Crystal record: KMgHBr2 (Pmmm)

This crystal was modelled from NaMgHCl2 (P2/m; itself a randomly generated crystal) by replacing Cl by Br, then replacing Na by Rb, then replacing Rb by K.

The geometry is from PBEsol (VASP, 520 eV cutoff) under symmetry constraints. Single-point runs followed with G0W0@PBE (VASP). Values from the machine-learned potential MACE-MPA-0 follow a separate relaxation.

Computing times, on virtual CPUs of a shared server
Method | k-points | One run
PBEsol (VASP) | 7×7×4 | not given
r2SCAN (GPAW) | 7×7×4 | 1.9 min on 4 CPUs
HSE06@PBE (GPAW) | 4×4×2 | 51 s on 2 CPUs
G0W0@PBE (VASP) | 3×3×2 | not given
MACE-MPA-0 | n/a | under 1 s on 1 CPU
One run is the wall time to compute the 5-atom cell from scratch, at fixed geometry with those k-points, plus any analysis of its bands, orbitals and charges, which differs between methods.

The G0W0@PBE k-mesh misses a band edge, which was reached by a step of 0.08 eV along the PBEsol bands. The formation energy's elemental references include the Br2 molecule.

The crystal is orthorhombic (Pmmm). Its primitive cell in JSON:
{"lattice_angstrom": [[3.8092, 0.0, 0.1499], [0.0, 3.936, 0.0], [-0.2984, 0.0, 7.5825]], "species": ["H", "K", "Mg", "Br", "Br"], "fractional": [[0.0, 0.5, 0.0], [0.0, 0.5, 0.5], [0.5, 0.5, 0.0], [0.5, 0.0, 0.2527], [0.5, 0.0, 0.7473]]}

At 0 K, PBEsol finds no imaginary vibration at the zone centre.

Property | PBEsol | G0W0@PBE | MACE-MPA-0
Band gap (eV) | 3.94 | 6.35 | n/a
Formation energy (eV/atom) | −1.240 | n/a | −1.264
Volume per atom (Å³) | 22.77 | n/a | 23.91
Mean static permittivity | 9.4 | n/a | n/a
Bulk modulus (GPa) | 30 | n/a | 27

In PBEsol the gap is indirect; the valence edge is mainly Br p and H s; the conduction edge is mainly Br s and K s.